Relaxed point defects in SbP2AsIn4 (I-4)

Each is one defect in a periodic cell, named by the atoms that it adds and removes. Nearby atoms may have rearranged, and its site needn't be the most stable one. Unless it was free, the lattice is the bulk crystal's, which may come from another functional.

One interstitial Sb atom (As6In24P12Sb7, charge -2, atomic moments summing to 0.5 μB), loosely relaxed in r2SCAN+rVV10:
49
Lattice="3.0482 -9.1446 -6.0713 3.0482 9.1446 -6.0713 9.1446 -3.0482 6.0713" pbc="T T T"
P 9.225 -0.078 -9.054
As 6.106 -3.027 -9.007
As 6.085 3.088 -9.042
In 4.356 -4.868 -8.01
In 7.797 -1.495 -7.458
In 4.755 1.4 -7.528
P 5.423 -6.906 -6.879
Sb 7.184 -5.006 -6.691
Sb 3.199 -3.191 -6.127
P 6.287 0.017 -6.028
Sb 3.111 3.051 -5.991
P 6.061 6.13 -5.996
Sb 3.24 -8.957 -5.903
Sb 9.287 -3.063 -5.641
In 4.947 -1.637 -4.668
In 13.722 -4.548 -4.505
In 7.689 1.544 -4.503
In 11.032 -1.38 -4.376
In 4.731 4.661 -4.385
In 5.179 -7.132 -4.253
In 7.122 -5.057 -3.913
As 3.03 -0.329 -3.365
As 9.266 0.038 -2.988
P 6.208 3.033 -3.042
As 9.158 6.052 -3.029
As 9.319 -6.142 -2.887
P 6.11 -2.964 -2.86
P 12.333 -3.04 -2.928
In 4.477 1.38 -2.029
In 7.832 -7.884 -1.56
In 10.659 -10.634 -1.538
In 10.753 -4.45 -1.486
In 4.432 -4.367 -1.503
In 1.569 -1.576 -1.503
In 7.756 -1.566 -1.5
In 10.675 1.689 -1.501
In 7.667 4.529 -1.433
Sb 6.203 -6.084 -0.141
Sb 5.993 0.072 -0.097
P 9.182 -3.075 -0.032
P 9.234 3.12 0.023
P 9.303 -9.143 0.059
In 7.647 1.708 1.393
In 7.766 -4.519 1.544
In 10.552 -1.631 1.549
In 10.599 -7.615 1.638
In 4.499 -1.593 1.584
P 8.854 -0.118 2.73
P 9.165 -6.053 3.066

One interstitial As atom (As7In24P12Sb6, charge +1), loosely relaxed in r2SCAN+rVV10:
49
Lattice="3.0482 -9.1446 -6.0713 3.0482 9.1446 -6.0713 9.1446 -3.0482 6.0713" pbc="T T T"
As 6.114 -3.091 -9.134
P 9.044 -0.049 -9.11
In 4.663 1.356 -7.684
In 4.697 -4.742 -7.643
In 7.538 -1.475 -7.612
P 6.109 -0.013 -6.098
Sb 3.083 3.005 -6.116
P 6.036 6.094 -6.071
P 6.135 -6.037 -6.018
Sb 9.134 -3.112 -6.019
Sb 9.053 3.085 -6.05
As 9.291 -6.599 -5.09
In 4.595 -1.356 -4.571
In 4.719 -7.504 -4.514
In 13.718 -4.57 -4.524
In 10.803 -1.481 -4.533
In 7.437 1.462 -4.5
In 4.713 4.589 -4.506
In 7.198 -4.345 -4.374
As 3.047 -6.075 -3.066
P 12.2 -3.076 -3.094
As 2.976 0.023 -3.069
As 9.19 0.05 -3.093
P 6.085 3.018 -2.995
As 9.106 6.037 -3.029
P 5.92 -2.755 -2.905
As 8.657 -5.96 -2.842
In 10.871 1.627 -1.797
In 10.563 -4.458 -1.675
In 10.521 -10.55 -1.614
In 4.45 -4.395 -1.571
In 1.566 -1.651 -1.583
In 4.421 1.652 -1.609
In 7.473 -7.881 -1.452
In 7.748 -1.493 -1.535
In 7.699 4.339 -1.494
P 9.565 3.115 -0.25
Sb 12.215 -6.081 -0.136
P 9.113 -3.056 -0.082
Sb 0.04 0.09 -0.057
P 9.126 -9.15 -0.027
Sb 5.951 0.024 0.114
In 10.624 -7.687 1.438
In 8.54 1.528 1.369
In 7.735 -4.491 1.524
In 10.535 -1.646 1.48
In 4.346 -1.674 1.651
P 9.281 -6.049 2.851
P 9.236 -0.113 3.065

One interstitial As atom (As7In24P12Sb6, charge +3), loosely relaxed in r2SCAN+rVV10:
49
Lattice="3.0482 -9.1446 -6.0713 3.0482 9.1446 -6.0713 9.1446 -3.0482 6.0713" pbc="T T T"
As 6.124 -3.075 -9.148
P 9.139 -0.094 -9.051
In 4.697 1.421 -7.687
In 4.776 -4.697 -7.63
In 7.491 -1.44 -7.63
Sb 9.147 -3.099 -6.052
P 6.1 0.01 -6.094
Sb 3.086 3.043 -6.106
Sb 3.112 -9.137 -6.037
P 6.087 6.082 -6.035
P 6.315 -6.085 -5.936
As 8.772 -6.136 -5.749
In 4.594 -1.405 -4.643
In 7.521 1.452 -4.552
In 13.618 -4.64 -4.518
In 10.84 -1.462 -4.505
In 4.726 4.596 -4.497
In 4.793 -7.605 -4.431
In 7.226 -4.192 -4.254
As 9.078 -6.094 -3.163
As 3.102 -6.078 -3.093
P 12.262 -3.021 -3.081
As 2.872 -0.128 -3.146
As 9.185 0.03 -3.087
P 12.191 3.032 -3.051
P 6.135 3.024 -3.021
P 5.859 -2.744 -2.832
In 4.427 1.454 -1.869
In 10.657 -4.38 -1.672
In 7.805 4.466 -1.659
In 7.643 -7.811 -1.579
In 7.75 -1.518 -1.561
In 10.624 1.654 -1.574
In 10.626 -10.579 -1.506
In 4.441 -4.456 -1.52
In 1.533 -1.735 -1.513
Sb 12.146 -6.169 -0.087
P 9.122 -3.069 -0.09
P 9.145 -9.152 -0.034
Sb 6.121 -6.077 -0.042
P 9.147 3.034 0.012
Sb 6.081 0.096 0.086
In 7.799 -4.53 1.531
In 10.524 -1.6 1.451
In 10.517 -7.71 1.568
In 4.418 -1.613 1.591
In 8.027 1.467 1.711
As 6.184 -3.014 2.977
P 9.291 -0.127 3.155

One interstitial As atom (As7In24P12Sb6, charge -1), loosely relaxed in r2SCAN+rVV10:
49
Lattice="3.0482 -9.1446 -6.0713 3.0482 9.1446 -6.0713 9.1446 -3.0482 6.0713" pbc="T T T"
As 6.026 -3.281 -9.339
In 4.563 1.398 -8.159
In 7.494 -1.637 -7.982
In 4.643 -4.764 -7.653
As 6.733 0.591 -7.039
Sb 3.196 -2.898 -6.183
P 6.099 -6.116 -6.061
Sb 3.213 2.815 -6.117
P 6.1 6.053 -6.073
Sb 15.158 -3.041 -6.002
Sb 8.999 -2.925 -6.04
Sb 9.005 2.866 -5.939
P 5.503 0.561 -5.101
In 10.739 -1.307 -4.639
In 4.819 4.459 -4.573
In 4.693 -7.548 -4.503
In 7.529 -4.707 -4.484
In 13.507 -4.704 -4.518
In 4.759 -1.618 -4.236
In 7.517 1.447 -3.946
As 3.003 -5.902 -3.281
P 11.992 -3.077 -3.268
P 6.138 -9.21 -3.18
As 9.157 -6.162 -3.009
P 12.176 3.056 -3.014
P 6.165 -3.24 -2.891
As 2.991 -0.094 -2.881
As 9.307 -0.066 -2.842
P 6.113 3.219 -2.772
In 10.61 -10.52 -1.586
In 7.576 -7.785 -1.595
In 10.578 -4.402 -1.601
In 4.49 1.647 -1.554
In 4.454 -4.588 -1.506
In 7.765 -1.759 -1.53
In 1.494 -1.68 -1.452
In 10.774 1.608 -1.408
In 7.688 4.617 -1.388
P 9.175 -9.048 -0.068
Sb 6.162 -0.025 -0.076
P 9.125 3.006 -0.039
P 9.148 -3.142 0.084
In 10.55 -7.439 1.396
In 4.511 -1.608 1.474
In 7.655 -4.592 1.58
In 10.609 -1.691 1.597
In 7.771 1.545 1.564
As 6.09 -3.03 3.049
P 9.183 -0.056 3.001

One interstitial As atom (As7In24P12Sb6, charge -3), loosely relaxed in r2SCAN+rVV10:
49
Lattice="3.0482 -9.1446 -6.0713 3.0482 9.1446 -6.0713 9.1446 -3.0482 6.0713" pbc="T T T"
As 6.076 -2.963 -9.144
In 4.439 -4.638 -7.857
In 7.694 -1.483 -7.604
In 4.695 1.45 -7.642
P 5.991 -5.929 -6.439
Sb 3.095 -3.003 -6.052
P 6.174 -0.003 -6.133
P 12.208 -0.004 -5.999
Sb 3.293 -8.842 -5.914
Sb 8.945 -3.207 -5.789
In 13.734 -4.421 -4.551
In 7.605 1.49 -4.646
In 4.63 4.739 -4.6
In 4.85 -1.496 -4.523
In 10.774 -1.509 -4.513
In 5.19 -7.208 -4.292
In 7.239 -5.108 -4.181
P 6.167 3.136 -3.321
As 3.037 -0.019 -3.218
As 9.192 0.078 -3.053
P 6.244 -9.212 -2.978
As 3.077 -6.037 -3.029
P 6.158 -3.055 -3.015
P 12.232 -2.992 -2.996
As 9.444 -6.036 -2.867
As 9.062 5.879 -2.731
In 4.27 2.006 -2.091
In 7.854 -7.729 -1.61
In 4.456 -4.329 -1.561
In 7.721 -1.556 -1.568
In 10.702 1.755 -1.639
In 10.575 -10.618 -1.486
In 1.602 -1.484 -1.505
In 10.665 -4.299 -1.401
In 7.325 4.076 -1.22
Sb 5.39 -0.51 -0.608
Sb 6.18 -6.03 -0.115
P 3.014 -2.97 0.021
P 9.058 -2.975 0.03
Sb 12.158 0.008 -0.034
P 9.364 3.13 0.019
As 5.714 1.908 0.325
In 10.486 -1.569 1.532
In 7.942 1.67 1.541
In 10.572 -7.647 1.592
In 7.672 -4.44 1.643
In 4.598 -1.745 1.74
P 9.228 -5.975 3.015
P 8.987 -0.091 2.957

One interstitial As atom (As7In24P12Sb6, charge +2, atomic moments summing to 0.5 μB), loosely relaxed in r2SCAN+rVV10:
49
Lattice="3.0482 -9.1446 -6.0713 3.0482 9.1446 -6.0713 9.1446 -3.0482 6.0713" pbc="T T T"
As 6.147 -3.052 -9.128
P 9.137 -0.04 -9.077
In 4.68 1.436 -7.687
In 4.781 -4.708 -7.639
In 7.541 -1.401 -7.617
P 6.098 0.031 -6.11
Sb 3.073 3.054 -6.11
P 6.092 6.103 -6.052
Sb 3.095 -9.127 -6.045
P 6.265 -6.122 -5.959
Sb 9.134 -3.03 -6.027
As 8.638 -6.51 -5.571
In 4.635 -1.414 -4.642
In 7.517 1.481 -4.579
In 4.759 -7.57 -4.457
In 13.632 -4.624 -4.492
In 10.838 -1.424 -4.535
In 4.72 4.622 -4.52
In 7.311 -4.263 -4.282
As 2.899 -0.119 -3.171
As 3.087 -6.056 -3.082
As 9.113 -6.116 -3.087
P 12.241 -2.998 -3.085
As 9.197 0.077 -3.103
P 6.122 3.026 -3.076
As 9.142 6.049 -2.995
P 5.912 -2.782 -2.883
In 4.418 1.505 -1.9
In 7.664 -7.8 -1.575
In 10.658 -4.363 -1.648
In 7.776 -1.52 -1.623
In 10.663 1.685 -1.602
In 10.6 -10.588 -1.536
In 4.463 -4.431 -1.535
In 1.547 -1.7 -1.53
In 7.653 4.379 -1.5
Sb 6.13 -6.066 -0.057
Sb 12.183 -6.144 -0.112
P 9.099 -3.054 -0.088
P 9.173 -9.13 -0.035
P 9.222 3.033 0.011
Sb 6.075 0.005 0.091
In 10.518 -1.597 1.449
In 10.548 -7.672 1.541
In 7.749 -4.492 1.555
In 4.406 -1.651 1.653
In 8.075 1.478 1.67
P 9.164 -6.078 2.989
P 9.283 -0.127 3.144

One interstitial P atom (As6In24P13Sb6, charge +1), loosely relaxed in r2SCAN+rVV10:
49
Lattice="3.0482 -9.1446 -6.0713 3.0482 9.1446 -6.0713 9.1446 -3.0482 6.0713" pbc="T T T"
As 6.111 -3.087 -9.132
P 9.037 -0.044 -9.107
In 4.655 1.366 -7.678
In 4.691 -4.746 -7.647
In 7.527 -1.462 -7.611
Sb 3.091 -9.044 -6.13
P 6.101 -0.005 -6.095
Sb 3.077 3.015 -6.115
Sb 9.067 3.089 -6.058
P 6.045 6.102 -6.07
P 6.14 -6.037 -6.021
Sb 9.129 -3.084 -6.022
P 9.294 -6.69 -5.075
In 4.61 -1.37 -4.566
In 4.721 -7.496 -4.513
In 13.724 -4.556 -4.519
In 10.803 -1.471 -4.528
In 7.445 1.467 -4.508
In 4.712 4.6 -4.51
In 7.24 -4.37 -4.385
As 3.046 -6.071 -3.062
P 12.197 -3.07 -3.091
As 2.986 0.021 -3.073
As 9.186 0.058 -3.085
P 6.085 3.02 -3.007
As 9.094 6.028 -3.008
As 8.714 -6.038 -2.931
P 5.945 -2.777 -2.91
In 10.858 1.638 -1.786
In 10.563 -4.481 -1.696
In 10.516 -10.547 -1.614
In 4.455 -4.393 -1.571
In 1.572 -1.641 -1.58
In 4.421 1.667 -1.616
In 7.48 -7.878 -1.461
In 7.745 -1.485 -1.522
In 7.662 4.326 -1.461
P 9.552 3.132 -0.236
Sb 12.215 -6.084 -0.132
P 9.112 -3.071 -0.094
P 9.126 -9.143 -0.022
Sb 5.928 0.05 0.13
In 10.617 -7.68 1.45
In 8.517 1.539 1.357
In 7.729 -4.481 1.535
In 10.537 -1.654 1.472
In 4.345 -1.676 1.671
P 9.274 -6.041 2.864
P 9.223 -0.111 3.049

One interstitial P atom (As6In24P13Sb6, charge +3), relaxed in r2SCAN+rVV10:
49
Lattice="3.0482 -9.1446 -6.0713 3.0482 9.1446 -6.0713 9.1446 -3.0482 6.0713" pbc="T T T"
As 6.036 -3.107 -9.168
P 9.129 -0.02 -9.117
In 4.744 1.343 -7.73
In 7.606 -1.377 -7.604
In 4.657 -4.695 -7.446
Sb 9.146 -3.114 -6.052
P 6.074 -0.031 -6.075
Sb 3.061 3.044 -6.067
Sb 9.112 3.043 -6.064
P 6.139 -6.128 -6.016
Sb 3.023 -3.021 -6.021
In 10.784 -1.426 -4.551
In 4.704 -7.547 -4.472
In 13.598 -4.405 -4.516
In 4.701 -1.458 -4.47
In 7.466 1.452 -4.523
In 4.811 4.614 -4.495
In 7.437 -4.618 -4.45
As 9.107 -0.029 -3.082
As 3.058 -6.058 -3.045
P 6.092 -3.015 -3.012
P 12.15 -2.972 -3.02
As 3.079 -0.017 -2.985
P 6.117 3.014 -3.009
As 9.048 -6.035 -2.929
In 10.623 1.625 -1.74
In 10.565 -10.527 -1.585
In 4.528 -4.424 -1.562
In 10.639 -4.438 -1.563
In 1.61 -1.702 -1.568
In 7.721 -1.676 -1.562
In 7.702 4.484 -1.633
In 7.616 -7.774 -1.533
In 4.513 1.666 -1.544
Sb 0.069 0.065 -0.087
P 9.143 -9.129 -0.032
P 3.059 -3.06 -0.002
P 9.157 -3.074 -0.021
Sb 6.073 -0.056 -0.039
P 9.259 2.918 0.178
In 7.771 -4.537 1.514
P 10.554 1.554 1.501
In 10.517 -7.704 1.558
In 10.578 -1.736 1.565
In 4.414 -1.598 1.567
In 7.447 1.643 1.605
P 9.273 0.145 2.898
P 9.169 -6.079 3.001
As 6.148 -3.047 2.974

One interstitial P atom (As6In24P13Sb6, charge -1), loosely relaxed in r2SCAN+rVV10:
49
Lattice="3.0482 -9.1446 -6.0713 3.0482 9.1446 -6.0713 9.1446 -3.0482 6.0713" pbc="T T T"
As 6.046 -3.234 -9.303
In 4.593 1.403 -8.145
In 7.485 -1.539 -7.952
In 4.648 -4.748 -7.657
P 6.657 0.583 -7.015
Sb 3.184 -2.908 -6.172
P 6.106 -6.103 -6.068
Sb 3.222 2.82 -6.107
P 6.092 6.046 -6.074
Sb 15.163 -3.041 -6.014
Sb 8.986 -2.896 -6.041
Sb 8.983 2.838 -5.958
P 5.546 0.534 -5.16
In 10.75 -1.316 -4.626
In 4.697 -7.541 -4.523
In 7.527 -4.692 -4.483
In 13.513 -4.699 -4.516
In 4.805 4.474 -4.548
In 4.756 -1.616 -4.243
In 7.522 1.431 -3.952
As 3.011 -5.909 -3.29
P 6.138 -9.198 -3.194
P 12.013 -3.071 -3.249
As 9.157 -6.152 -3.012
P 12.171 3.048 -3.015
As 9.135 6.106 -3.028
P 6.159 -3.236 -2.884
As 3.002 -0.091 -2.884
As 9.316 -0.068 -2.831
P 6.117 3.207 -2.776
In 10.612 -10.523 -1.6
In 7.577 -7.786 -1.606
In 10.582 -4.4 -1.596
In 4.447 -4.593 -1.508
In 7.767 -1.76 -1.526
In 1.499 -1.684 -1.465
In 4.497 1.647 -1.545
In 10.772 1.61 -1.392
In 7.669 4.626 -1.388
P 9.169 -9.058 -0.078
Sb 6.163 -0.03 -0.068
P 9.119 3.019 -0.033
P 9.142 -3.15 0.089
In 10.536 -7.456 1.397
In 4.503 -1.618 1.472
In 7.637 -4.619 1.565
In 10.613 -1.696 1.592
In 7.772 1.549 1.566
P 9.193 -0.05 2.998

One interstitial P atom (As6In24P13Sb6, charge -3), relaxed in r2SCAN+rVV10:
49
Lattice="3.0482 -9.1446 -6.0713 3.0482 9.1446 -6.0713 9.1446 -3.0482 6.0713" pbc="T T T"
As 6.091 -3.038 -9.101
P 8.997 -0.002 -9.139
In 7.466 -1.322 -7.676
In 4.765 -4.726 -7.596
In 4.703 1.433 -7.637
Sb 9.189 -2.98 -6.167
Sb 15.18 -3.021 -6.06
P 6.184 -6.129 -6.041
P 6.05 -0.007 -6.011
P 12.305 0.035 -5.868
In 4.712 4.726 -4.565
In 4.689 -7.541 -4.516
In 13.543 -4.657 -4.485
In 7.584 -4.583 -4.549
In 4.636 -1.476 -4.48
In 10.864 -1.454 -4.487
In 7.477 1.47 -4.494
P 9.162 -9.215 -3.184
P 6.086 -3.078 -3.116
As 2.892 -0.035 -3.134
As 9.173 -0.001 -3.062
P 5.997 3.058 -3.119
As 3.154 -6.064 -2.977
As 9.179 -5.886 -2.979
P 12.243 -3.019 -2.985
P 12.202 3.057 -2.965
As 9.103 5.843 -3.036
In 4.363 1.645 -1.773
In 7.67 -1.685 -1.683
In 10.554 -10.523 -1.609
In 7.796 -7.851 -1.615
In 7.643 4.289 -1.58
In 4.614 -4.434 -1.518
In 10.615 -4.322 -1.502
In 1.558 -1.626 -1.511
In 10.564 1.678 -1.546
Sb 6.041 0.047 -0.374
Sb 6.165 -6.199 -0.038
Sb 12.178 -6.126 -0.009
P 3.108 -3 -0.027
P 9.065 -3.001 0.028
Sb 12.206 0.019 -0.03
P 9.078 2.973 0.08
In 4.542 -1.515 1.55
In 10.472 -1.511 1.535
In 7.751 -4.595 1.578
In 7.624 1.501 1.628
In 10.588 -7.672 1.731
P 9.313 0.051 3.102

One interstitial P atom (As6In24P13Sb6, charge +2, atomic moments summing to 0.5 μB), loosely relaxed in r2SCAN+rVV10:
49
Lattice="3.0482 -9.1446 -6.0713 3.0482 9.1446 -6.0713 9.1446 -3.0482 6.0713" pbc="T T T"
As 6.123 -3.02 -9.107
In 7.633 -1.395 -7.62
In 4.715 1.389 -7.636
In 4.686 -4.666 -7.527
P 6.13 -0.031 -6.087
Sb 3.057 3.042 -6.071
Sb 9.112 3.056 -6.053
P 6.102 6.073 -6.072
P 6.132 -6.117 -6.046
Sb 9.188 -3.089 -6.036
Sb 3.048 -3.033 -6.045
In 4.724 -7.549 -4.478
In 7.448 -4.607 -4.486
In 13.638 -4.473 -4.487
In 4.744 -1.458 -4.507
In 10.827 -1.439 -4.517
In 7.468 1.449 -4.517
In 4.732 4.637 -4.501
As 9.136 -0.01 -3.085
P 6.119 -9.152 -3.043
As 3.079 -6.086 -3.035
P 6.105 -3.02 -3.022
P 12.212 -2.981 -3.017
As 3.093 -0.044 -3.015
P 6.078 3.011 -3.043
As 9.036 -6.001 -2.907
In 10.637 1.634 -1.692
In 7.638 4.461 -1.653
In 10.528 -10.557 -1.563
In 4.528 -4.423 -1.574
In 10.675 -4.415 -1.569
In 1.62 -1.696 -1.572
In 7.755 -1.677 -1.59
In 4.498 1.652 -1.564
In 7.621 -7.763 -1.516
Sb 6.071 -0.08 -0.062
Sb 0.068 0.057 -0.078
P 9.151 -9.118 -0.012
P 9.17 -3.074 -0.026
P 9.194 2.958 0.131
In 7.796 -4.542 1.516
In 10.563 -7.709 1.572
In 10.599 -1.72 1.556
In 4.417 -1.616 1.57
P 10.236 1.561 1.551
In 7.362 1.66 1.595
P 9.214 0.068 2.93
P 9.185 -6.089 3.001
As 6.137 -3.082 2.982

One interstitial P atom (As6In24P13Sb6, charge -2, atomic moments summing to 0.5 μB), relaxed in r2SCAN+rVV10:
49
Lattice="3.0482 -9.1446 -6.0713 3.0482 9.1446 -6.0713 9.1446 -3.0482 6.0713" pbc="T T T"
P 8.94 -0.021 -9.155
As 6.09 -3.03 -9.11
In 7.455 -1.347 -7.645
In 4.686 1.446 -7.649
In 4.799 -4.69 -7.547
Sb 9.161 -3.007 -6.164
Sb 3.063 -3.039 -6.074
Sb 3.055 3.055 -6.087
P 6.18 -6.105 -5.969
P 6.044 0.007 -6.026
In 4.627 -7.552 -4.541
In 7.582 -4.564 -4.485
In 13.569 -4.618 -4.505
In 4.67 -1.453 -4.452
In 10.826 -1.446 -4.536
In 7.481 1.477 -4.511
In 4.702 4.683 -4.533
P 9.183 -9.191 -3.402
P 6.104 -3.043 -3.056
As 2.963 -0.028 -3.054
As 9.156 -0.008 -3.066
P 5.997 3.019 -3.082
As 3.083 -6.046 -3.038
P 12.238 -2.985 -3.025
P 12.191 3.017 -3.024
As 9.074 5.812 -3.033
As 9.216 -5.849 -2.927
In 7.753 -7.843 -1.753
In 10.527 -10.546 -1.711
In 7.715 -1.689 -1.601
In 4.398 1.651 -1.629
In 10.576 1.655 -1.56
In 7.621 4.269 -1.553
In 4.569 -4.444 -1.549
In 10.659 -4.272 -1.476
In 1.546 -1.669 -1.55
Sb 6.117 0.056 -0.213
Sb 6.145 -6.208 -0.094
P 9.174 -9.134 0.036
P 3.066 -3.042 -0.035
P 9.11 -3 0.09
P 9.122 2.994 0.064
In 7.725 -4.614 1.544
In 10.537 -7.686 1.583
In 4.44 -1.613 1.608
In 10.529 -1.529 1.606
In 7.801 1.627 1.771
P 9.364 0.049 3.168
Sb 9.072 -3.023 6.006

In in place of one Sb atom (As6In25P12Sb5, charge +2), relaxed in r2SCAN+rVV10:
48
Lattice="3.0482 -9.1446 -6.0713 3.0482 9.1446 -6.0713 9.1446 -3.0482 6.0713" pbc="T T T"
In 6.14 -0.003 -12.024
As 6.069 -2.952 -9.197
In 4.651 -4.633 -7.659
In 7.53 -1.344 -7.663
In 4.64 1.369 -7.66
P 6.196 -5.955 -6.111
Sb 3.051 -3.018 -6.065
Sb 9.163 -2.999 -6.13
P 6.067 -0.001 -6.063
P 12.186 0.04 -6.018
Sb 9.143 3.057 -6.029
P 6.099 6.044 -5.998
In 13.42 -4.705 -4.666
In 4.828 -7.465 -4.636
In 7.552 -4.552 -4.493
In 4.715 -1.469 -4.486
In 10.775 -1.449 -4.502
In 7.464 1.448 -4.51
In 4.646 4.6 -4.479
As 3.071 -6.136 -3.06
P 12.209 -3.046 -3.1
P 6.069 3.026 -3.05
P 6.087 -9.101 -3.039
As 9.161 -6.072 -3.029
P 6.105 -3.029 -3.014
As 3.037 0.03 -2.99
As 9.12 -0.006 -3.048
P 12.194 3.062 -2.998
As 9.15 6.037 -3.008
In 10.445 -10.464 -1.618
In 7.681 -7.708 -1.587
In 4.526 -4.463 -1.606
In 10.632 -4.419 -1.582
In 1.737 -1.793 -1.633
In 10.585 1.62 -1.579
In 7.633 4.387 -1.565
In 7.691 -1.644 -1.55
In 4.531 1.678 -1.529
P 9.162 -3.044 -0.017
Sb 6.057 -0.048 0.024
Sb 12.185 -0.023 -0.022
P 9.027 2.903 -0.03
In 10.588 -7.674 1.594
In 7.799 -4.493 1.557
In 4.416 -1.589 1.622
In 10.527 -1.602 1.562
In 7.683 1.504 1.627
P 9.167 -0.053 3.108

In in place of one Sb atom (As6In25P12Sb5, charge +4), relaxed in r2SCAN+rVV10:
48
Lattice="3.0482 -9.1446 -6.0713 3.0482 9.1446 -6.0713 9.1446 -3.0482 6.0713" pbc="T T T"
As 6.161 -3.045 -9.056
P 9.152 -0.025 -9.08
As 6.04 3.045 -9.058
In 4.616 -4.663 -7.575
In 7.556 -1.351 -7.575
In 4.642 1.359 -7.576
P 6.073 -6.123 -6.095
Sb 9.105 -3.064 -6.061
Sb 3.061 3.036 -6.056
Sb 9.135 3.022 -6.067
P 6.095 0.002 -6.036
P 12.18 -0.023 -6.026
P 6.105 6.076 -6.005
In 7.458 -4.651 -4.492
In 4.725 -1.464 -4.49
In 10.751 -1.491 -4.51
In 7.479 1.457 -4.489
In 4.686 4.603 -4.486
In 4.878 -7.351 -4.275
In 13.405 -4.844 -4.187
As 9.136 -0.011 -3.068
As 3.067 0.07 -3.058
As 9.154 -6.078 -3.045
P 6.083 -3.055 -3.038
P 12.193 -2.998 -3.027
P 6.088 3.036 -3.046
In 10.448 -10.265 -1.766
In 1.886 -1.793 -1.729
In 7.715 -7.726 -1.567
In 4.541 -4.437 -1.561
In 10.598 -4.425 -1.576
In 7.7 -1.678 -1.614
In 10.617 1.549 -1.587
In 7.59 4.454 -1.577
In 4.537 1.663 -1.546
In 11.135 5.044 -1.021
P 9.192 3.087 -0.068
Sb 12.177 -6.046 0.017
P 9.162 -3.022 -0.044
Sb 6.16 0.007 -0.039
In 10.573 -7.688 1.538
In 7.793 -4.506 1.45
In 10.516 -1.592 1.532
In 4.449 -1.503 1.515
In 7.74 1.606 1.579
As 6.144 -3.075 3.022
P 9.211 0.035 3.019
P 9.137 -6.041 3.073

In in place of one Sb atom (As6In25P12Sb5, charge -2), relaxed in r2SCAN+rVV10:
48
Lattice="3.0482 -9.1446 -6.0713 3.0482 9.1446 -6.0713 9.1446 -3.0482 6.0713" pbc="T T T"
As 6.058 -3.074 -9.131
In 4.646 -4.741 -7.652
In 7.558 -1.419 -7.696
In 4.626 1.389 -7.684
P 6.109 -6.114 -6.074
Sb 9.145 -3.052 -6.088
P 6.101 -0.019 -6.123
P 12.17 -0.001 -6.089
P 6.082 6.051 -6.105
In 4.659 -7.657 -4.597
In 13.601 -4.582 -4.584
In 7.483 -4.647 -4.524
In 4.7 -1.454 -4.544
In 10.809 -1.468 -4.512
In 7.472 1.441 -4.533
In 4.68 4.627 -4.524
As 3.074 -6.117 -3.069
P 6.082 -3.057 -3.059
As 3.041 -0.048 -3.056
P 6.084 3.032 -3.063
P 12.191 3.01 -3.064
P 6.107 -9.144 -3.043
As 9.133 -6.108 -3.044
P 12.148 -3.081 -3.025
As 9.124 -0.019 -3.048
In 7.676 -7.774 -1.568
In 4.481 -4.456 -1.588
In 7.657 -1.668 -1.565
In 4.482 1.641 -1.602
In 10.588 1.658 -1.582
In 7.687 4.437 -1.602
In 10.665 -10.568 -1.509
In 10.573 -4.447 -1.547
In 1.499 -1.639 -1.506
Sb 6.087 -6.101 -0.018
Sb 12.181 -6.129 -0.011
P 9.1 -3.067 0.016
Sb 6.048 -0.023 -0.008
Sb 12.166 -0.031 -0.016
P 9.108 3.032 -0.024
In 12.166 6.08 -0.026
In 7.733 1.584 1.526
In 10.516 -7.729 1.568
In 7.713 -4.528 1.601
In 4.384 -1.638 1.558
In 10.511 -1.608 1.587
As 6.078 -3.021 3.027
P 9.113 0.022 3.003

In in place of one Sb atom (As6In25P12Sb5, charge +1, atomic moments summing to 0.5 μB), relaxed in r2SCAN+rVV10:
48
Lattice="3.0482 -9.1446 -6.0713 3.0482 9.1446 -6.0713 9.1446 -3.0482 6.0713" pbc="T T T"
In 6.158 -0.046 -12.042
As 6.066 -2.961 -9.197
In 4.66 -4.638 -7.654
In 7.545 -1.365 -7.676
In 4.64 1.383 -7.664
P 6.174 -5.995 -6.098
Sb 3.051 -3.035 -6.061
Sb 9.152 -3.019 -6.106
P 6.091 -0.003 -6.089
Sb 9.143 3.049 -6.064
P 12.214 -0.002 -6.017
P 6.076 6.089 -6.045
In 4.779 -7.504 -4.607
In 13.423 -4.616 -4.625
In 7.539 -4.593 -4.485
In 4.739 -1.469 -4.513
In 10.769 -1.451 -4.488
In 7.466 1.457 -4.521
In 4.659 4.632 -4.506
P 6.072 3.046 -3.063
P 6.109 -9.115 -3.037
As 3.089 -6.118 -3.041
As 9.166 -6.092 -3.011
P 6.113 -3.037 -3.022
P 12.159 -3.043 -3.038
As 3.088 0.016 -3.042
As 9.117 0.011 -3.043
P 12.196 3.037 -3.028
As 9.136 6.031 -3.023
In 10.477 -10.509 -1.626
In 7.701 -7.747 -1.57
In 4.509 -4.43 -1.588
In 1.641 -1.672 -1.635
In 7.688 -1.643 -1.551
In 10.587 1.645 -1.575
In 4.522 1.682 -1.554
In 7.637 4.389 -1.554
In 10.602 -4.423 -1.539
P 9.138 -3.039 0.013
Sb 6.066 -0.026 0.019
Sb 12.186 -0.011 -0.024
P 9.057 2.941 -0.005
In 10.586 -7.69 1.604
In 7.778 -4.525 1.561
In 4.413 -1.593 1.593
In 10.55 -1.601 1.566
In 7.709 1.518 1.621
P 9.173 -0.059 3.105
